Relaxed structures: P63/mmc Ta4AlC3(0001) on R-3c Ga2O3(0001)

7 cells of Ta4AlC3(0001) on 3 of Ga2O3(0001), with [5-4-10] along [10-10]; the film is strained by +4.7% and +4.7% in the plane and −3.9% along its normal. The learned potential PET-MAD placed the film on the substrate, for up to three pairs of terminations. DFT then relaxed up to 6 Å on each side of the interface, with the rest of the substrate held and the rest of the film rigid, and the same atoms of each slab alone.

The interface (7 Al, 21 C, 48 Ga, 72 O and 28 Ta atoms), relaxed in r2SCAN+rVV10:
176
Lattice="0 8.6351 0 -7.4782 -4.3175 0 0 0 40.96" pbc="T T F"
Ga -2.493 -1.439 6.693
Ga -4.986 2.878 6.693
Ga 0 2.878 6.693
O -5.712 -1.377 6.827
O -3.431 0.06 6.828
O -5.817 1.317 6.829
O -0.831 1.317 6.829
O -3.219 2.94 6.827
O -5.924 4.377 6.828
O -0.939 4.377 6.828
O -3.324 5.635 6.829
O -0.726 7.258 6.827
Ga -4.987 -2.879 7.717
Ga -2.494 1.438 7.717
Ga -0.001 5.756 7.717
Ga -4.986 0 8.07
Ga -0.001 0 8.07
Ga -2.493 4.318 8.07
O -6.526 -2.884 9.068
O -4.22 -1.541 9.067
O -6.703 0.106 9.067
O -1.718 0.107 9.067
O -4.033 1.434 9.068
O -6.713 2.776 9.067
O -1.727 2.776 9.067
O -4.21 4.424 9.067
O -1.54 5.751 9.068
Ga -2.494 -1.439 9.924
Ga -4.986 2.879 9.924
Ga -0.001 2.879 9.924
Ga -4.986 -2.878 10.486
Ga -2.493 1.44 10.486
Ga 0 5.757 10.486
O -5.966 -1.439 11.317
O -3.249 -0.129 11.317
O -5.742 1.568 11.317
O -0.756 1.568 11.317
O -3.473 2.878 11.317
O -5.742 4.188 11.317
O -0.756 4.188 11.317
O -3.249 5.886 11.317
O -0.98 7.196 11.317
Ga -4.986 0 12.142
Ga 0 0 12.142
Ga -2.493 4.318 12.142
Ga -2.493 -1.439 12.73
Ga -4.986 2.878 12.73
Ga 0 2.878 12.73
O -6.722 -3.008 13.554
O -4.229 -1.31 13.554
O -6.498 0 13.554
O -1.513 0 13.554
O -4.229 1.31 13.554
O -6.722 3.008 13.554
O -1.736 3.008 13.554
O -4.005 4.318 13.554
O -1.736 5.628 13.554
Ga -4.986 -2.878 14.379
Ga -2.493 1.439 14.379
Ga 0 5.757 14.379
Ga -4.986 0 14.967
Ga 0 0 14.967
Ga -2.493 4.318 14.967
O -5.742 -1.568 15.791
O -3.249 0.129 15.791
O -5.966 1.439 15.791
O -0.98 1.439 15.791
O -3.249 2.749 15.791
O -5.742 4.447 15.791
O -0.756 4.447 15.791
O -3.473 5.757 15.791
O -0.756 7.067 15.791
Ga -2.493 -1.439 16.615
Ga -4.986 2.878 16.615
Ga 0 2.878 16.615
Ga -4.986 -2.878 17.204
Ga -2.493 1.439 17.204
Ga 0 5.757 17.204
O -6.714 -2.751 18.036
O -4.011 -1.445 18.035
O -6.693 -0.126 18.028
O -1.747 -0.138 18.005
O -4.23 1.585 18.007
O -6.515 2.902 18.026
O -1.5 2.873 18.005
O -4.231 4.196 18.035
O -1.748 5.859 18.028
Ga -4.963 0.037 18.843
Ga -0.041 0 18.843
Ga -2.473 4.281 18.843
Ga -7.409 -1.432 19.429
Ga -5.027 2.937 19.429
Ga -2.521 7.134 19.429
O -3.448 -0.006 20.211
O -0.764 1.335 20.211
O -5.747 1.38 20.242
O -3.266 2.988 20.212
O -0.919 4.287 20.25
O -0.814 7.287 20.248
O -5.699 -1.335 20.344
O -5.964 4.369 20.347
O -3.288 5.607 20.35
Ga -7.476 1.44 21.125
Ga -2.495 1.439 21.112
Ga -4.982 -2.877 21.389
Ga -4.815 -0.098 21.63
Ga -0.003 0.201 21.629
Ga -2.659 4.217 21.629
O -1.713 0.209 22.438
O -3.957 1.379 22.434
O -1.821 2.729 22.447
O -6.403 0.339 22.524
O -7.065 2.93 22.529
O -1.491 5.369 22.532
O -6.58 -2.705 22.607
O -4.035 -1.576 22.617
O -4.329 4.291 22.614
Ga -5.258 2.623 22.937
Ga -0.091 3.245 22.941
Ga -2.12 7.09 22.942
Ta -2.471 1.451 24.614
Ta -5.739 0.8 24.929
Ta -1.415 4.587 24.931
Ta -0.293 7.597 24.935
Ta -6.742 -2.325 24.988
Ta -3.615 -1.617 24.991
Ta -4.574 3.952 24.989
C -2.118 -0.383 25.995
C -7.471 1.44 26.014
C -4.235 2.04 25.989
C -1.084 2.667 25.992
C -5.398 -1.036 26.066
C -6.359 4.477 26.078
C -3.175 5.204 26.063
Ta -3.907 0.212 27.246
Ta -0.71 0.825 27.246
Ta -7.104 -0.368 27.285
Ta -6.09 2.657 27.282
Ta -2.846 3.284 27.251
Ta -4.981 5.755 27.318
Ta -1.741 6.343 27.283
C -6.765 -2.257 28.599
C -3.542 -1.63 28.596
C -5.679 0.821 28.593
C -2.484 1.442 28.558
C -4.612 3.898 28.596
C -1.421 4.524 28.595
C -0.343 7.618 28.595
Ta -5.33 -1.026 29.864
Ta -2.126 -0.409 29.864
Ta -7.467 1.442 29.864
Ta -4.262 2.058 29.864
Ta -1.057 2.675 29.864
Ta -6.399 4.526 29.864
Ta -3.194 5.143 29.864
C -7.11 -0.407 31.128
C -3.905 0.21 31.128
C -0.7 0.827 31.128
C -6.042 2.677 31.128
C -2.837 3.294 31.128
C -4.973 5.761 31.128
C -1.769 6.378 31.128
Ta -6.753 -2.254 32.256
Ta -3.548 -1.637 32.256
Ta -5.685 0.83 32.256
Ta -2.48 1.447 32.256
Ta -4.616 3.914 32.256
Ta -1.411 4.531 32.256
Ta -0.343 7.614 32.256
Al -5.336 -1.028 34.376
Al -2.132 -0.411 34.376
Al -7.473 1.439 34.376
Al -4.268 2.056 34.376
Al -1.063 2.672 34.376
Al -6.405 4.523 34.376
Al -3.2 5.14 34.376

The strained slab of P63/mmc Ta4AlC3(0001) alone (7 Al, 21 C and 28 Ta atoms), relaxed in r2SCAN+rVV10:
56
Lattice="0 8.6351 0 -7.4782 -4.3175 0 0 0 23.04" pbc="T T F"
Ta -6.762 -2.237 6.78
Ta -3.557 -1.621 6.78
Ta -5.694 0.847 6.78
Ta -2.489 1.463 6.78
Ta -4.626 3.931 6.78
Ta -1.421 4.547 6.78
Ta -0.352 7.631 6.78
C -5.342 -1.011 7.87
C -2.137 -0.394 7.87
C -4.274 2.073 7.87
C -1.069 2.69 7.87
C -6.41 4.54 7.87
C -3.205 5.157 7.87
C 0 5.774 7.87
Ta -4.992 -2.86 9.142
Ta -7.128 -0.392 9.142
Ta -3.923 0.224 9.142
Ta -0.718 0.841 9.142
Ta -6.06 2.692 9.142
Ta -2.855 3.308 9.142
Ta -1.787 6.392 9.142
C -6.763 -2.25 10.445
C -3.558 -1.633 10.445
C -5.695 0.834 10.445
C -2.49 1.451 10.445
C -4.627 3.918 10.445
C -1.422 4.535 10.445
C -0.353 7.619 10.445
Ta -5.338 -1.025 11.711
Ta -2.133 -0.408 11.711
Ta -7.475 1.442 11.711
Ta -4.27 2.059 11.711
Ta -1.065 2.676 11.711
Ta -6.406 4.526 11.711
Ta -3.201 5.143 11.711
C -4.981 -2.873 12.975
C -7.117 -0.406 12.975
C -3.913 0.211 12.975
C -0.708 0.828 12.975
C -6.049 2.678 12.975
C -2.844 3.295 12.975
C -1.776 6.379 12.975
Ta -6.76 -2.253 14.103
Ta -3.555 -1.637 14.103
Ta -5.692 0.83 14.103
Ta -2.487 1.447 14.103
Ta -4.624 3.914 14.103
Ta -1.419 4.531 14.103
Ta -0.35 7.615 14.103
Al -5.344 -1.028 16.223
Al -2.139 -0.411 16.223
Al -4.276 2.056 16.223
Al -1.071 2.673 16.223
Al -6.412 4.524 16.223
Al -3.207 5.14 16.223
Al -0.002 5.757 16.223

The interface (7 Al, 21 C, 48 Ga, 72 O and 28 Ta atoms), relaxed in r2SCAN+rVV10:
176
Lattice="0 8.6351 0 -7.4782 -4.3175 0 0 0 40.32" pbc="T T F"
Ga -2.493 -1.439 6.642
Ga -4.986 2.878 6.642
Ga 0 2.878 6.642
O -5.712 -1.377 6.776
O -3.431 0.06 6.777
O -5.817 1.317 6.778
O -0.831 1.317 6.778
O -3.219 2.94 6.776
O -5.924 4.377 6.777
O -0.939 4.377 6.777
O -3.324 5.635 6.778
O -0.726 7.258 6.776
Ga -4.987 -2.879 7.666
Ga -2.494 1.438 7.666
Ga -0.001 5.756 7.666
Ga -4.986 0 8.019
Ga -0.001 0 8.019
Ga -2.493 4.318 8.019
O -6.526 -2.884 9.017
O -4.22 -1.541 9.016
O -6.703 0.106 9.016
O -1.718 0.107 9.016
O -4.033 1.434 9.017
O -6.713 2.776 9.016
O -1.727 2.776 9.016
O -4.21 4.424 9.016
O -1.54 5.751 9.017
Ga -2.494 -1.439 9.873
Ga -4.986 2.879 9.873
Ga -0.001 2.879 9.873
Ga -4.986 -2.878 10.435
Ga -2.493 1.44 10.435
Ga 0 5.757 10.435
O -5.966 -1.439 11.267
O -3.249 -0.129 11.267
O -5.742 1.568 11.267
O -0.756 1.568 11.267
O -3.473 2.878 11.267
O -5.742 4.188 11.267
O -0.756 4.188 11.267
O -3.249 5.886 11.267
O -0.98 7.196 11.267
Ga -4.986 0 12.091
Ga 0 0 12.091
Ga -2.493 4.318 12.091
Ga -2.493 -1.439 12.679
Ga -4.986 2.878 12.679
Ga 0 2.878 12.679
O -6.722 -3.008 13.503
O -4.229 -1.31 13.503
O -6.498 0 13.503
O -1.513 0 13.503
O -4.229 1.31 13.503
O -6.722 3.008 13.503
O -1.736 3.008 13.503
O -4.005 4.318 13.503
O -1.736 5.628 13.503
Ga -4.986 -2.878 14.328
Ga -2.493 1.439 14.328
Ga 0 5.757 14.328
Ga -4.986 0 14.916
Ga 0 0 14.916
Ga -2.493 4.318 14.916
O -5.742 -1.568 15.74
O -3.249 0.129 15.74
O -5.966 1.439 15.74
O -0.98 1.439 15.74
O -3.249 2.749 15.74
O -5.742 4.447 15.74
O -0.756 4.447 15.74
O -3.473 5.757 15.74
O -0.756 7.067 15.74
Ga -2.493 -1.439 16.564
Ga -4.986 2.878 16.564
Ga 0 2.878 16.564
Ga -4.986 -2.878 17.153
Ga -2.493 1.439 17.153
Ga 0 5.757 17.153
O -6.724 -0.15 17.947
O -4.222 1.578 17.944
O -6.726 -2.777 17.995
O -4.002 -1.432 17.967
O -1.751 -0.134 17.98
O -1.505 2.842 17.958
O -6.505 2.895 17.964
O -4.225 4.189 17.989
O -1.749 5.892 17.966
Ga -4.997 0.019 18.718
Ga -2.467 4.29 18.744
Ga -0.027 8.618 18.765
Ga -7.45 -1.496 19.447
Ga -2.539 -1.458 19.401
Ga -4.974 2.901 19.4
O -5.757 1.324 20.074
O -1.017 4.281 20.076
O -5.667 -1.431 20.155
O -3.427 0.027 20.239
O -3.265 2.962 20.244
O -0.77 7.299 20.198
O -0.791 1.294 20.305
O -5.936 4.292 20.314
O -3.287 5.609 20.251
Ga -0.01 5.696 20.984
Ga -4.962 5.742 21.202
Ga -2.56 1.46 21.295
Ga -4.967 0.017 21.449
Ga -0.07 -0.033 21.529
Ga -2.464 4.205 21.518
O -6.734 -0.018 21.961
O -1.476 5.588 22.296
O -4.158 -1.481 22.488
O -4.184 1.421 22.462
O -1.823 2.756 22.537
O -1.726 0.067 22.594
O -6.942 2.742 22.575
O -6.407 -3.312 22.667
O -3.998 4.511 22.728
Ga -2.346 6.939 23.094
Ga -5.582 3.715 23.57
Ga -6.713 -0.255 23.755
Al -4.632 1.413 24.202
Al -7.463 2.009 24.247
Al -6.663 -2.601 24.334
Al -1.463 3.049 24.282
Al -4.539 -1.13 24.359
Al -1.899 0.383 24.424
Al -3.479 4.938 24.473
Ta -5.871 3.044 26.341
Ta -1.738 6.826 26.292
Ta -7.037 0.029 26.406
Ta -4.91 -2.56 26.517
Ta -3.751 0.554 26.506
Ta -0.618 1.23 26.509
Ta -2.703 3.668 26.566
C -3.452 -1.291 27.643
C -5.608 1.206 27.598
C -1.293 4.941 27.593
C -0.239 7.958 27.569
C -6.677 -1.857 27.661
C -2.374 1.805 27.68
C -4.527 4.243 27.657
Ta -7.39 1.827 28.807
Ta -5.253 -0.654 28.86
Ta -2.05 -0.045 28.883
Ta -4.186 2.436 28.86
Ta -0.95 3.016 28.93
Ta -6.285 4.862 28.87
Ta -3.087 5.535 28.863
C -4.874 -2.508 30.151
C -7.011 -0.041 30.151
C -3.806 0.576 30.151
C -0.601 1.192 30.151
C -5.943 3.043 30.151
C -2.738 3.659 30.151
C -1.669 6.744 30.151
Ta -6.659 -1.892 31.428
Ta -3.454 -1.276 31.428
Ta -5.59 1.192 31.428
Ta -2.385 1.808 31.428
Ta -4.522 4.276 31.428
Ta -1.317 4.892 31.428
Ta -0.249 7.976 31.428
C -5.233 -0.657 32.676
C -2.028 -0.04 32.676
C -7.369 1.81 32.676
C -4.165 2.427 32.676
C -0.96 3.044 32.676
C -6.301 4.894 32.676
C -3.096 5.511 32.676
Ta -4.874 -2.507 33.784
Ta -7.01 -0.039 33.784
Ta -3.805 0.577 33.784
Ta -0.601 1.194 33.784
Ta -5.942 3.045 33.784
Ta -2.737 3.661 33.784
Ta -1.669 6.745 33.784

The strained slab of P63/mmc Ta4AlC3(0001) alone (7 Al, 21 C and 28 Ta atoms), relaxed in r2SCAN+rVV10:
56
Lattice="0 8.6351 0 -7.4782 -4.3175 0 0 0 23.04" pbc="T T F"
Al -5.35 -1.038 6.757
Al -2.143 -0.421 6.757
Al -4.279 2.046 6.757
Al -1.077 2.665 6.757
Al -6.418 4.513 6.756
Al -3.21 5.128 6.757
Al -0.011 5.746 6.757
Ta -7.117 -0.412 8.903
Ta -3.912 0.204 8.902
Ta -0.707 0.822 8.902
Ta -6.049 2.671 8.902
Ta -2.844 3.288 8.903
Ta -4.98 5.755 8.902
Ta -1.776 6.372 8.903
C -6.764 -2.268 10.059
C -3.56 -1.651 10.059
C -5.696 0.816 10.059
C -2.491 1.432 10.06
C -4.628 3.899 10.059
C -1.423 4.516 10.06
C -0.354 7.601 10.059
Ta -5.344 -1.018 11.31
Ta -2.139 -0.401 11.31
Ta -4.276 2.066 11.31
Ta -1.071 2.683 11.31
Ta -6.412 4.533 11.309
Ta -3.207 5.15 11.31
Ta -0.002 5.767 11.31
C -7.121 -0.416 12.59
C -3.916 0.201 12.59
C -0.711 0.818 12.59
C -6.053 2.668 12.59
C -2.848 3.285 12.59
C -4.985 5.752 12.59
C -1.78 6.369 12.59
Ta -6.769 -2.267 13.867
Ta -3.564 -1.65 13.867
Ta -5.701 0.817 13.867
Ta -2.496 1.434 13.867
Ta -4.632 3.901 13.867
Ta -1.427 4.518 13.867
Ta -0.359 7.602 13.867
C -5.343 -1.031 15.115
C -2.138 -0.414 15.115
C -4.275 2.053 15.115
C -1.07 2.67 15.115
C -6.412 4.52 15.115
C -3.207 5.137 15.115
C -0.002 5.753 15.115
Ta -7.121 -0.414 16.224
Ta -3.916 0.203 16.224
Ta -0.711 0.82 16.224
Ta -6.052 2.67 16.224
Ta -2.847 3.287 16.224
Ta -4.984 5.754 16.224
Ta -1.779 6.371 16.224
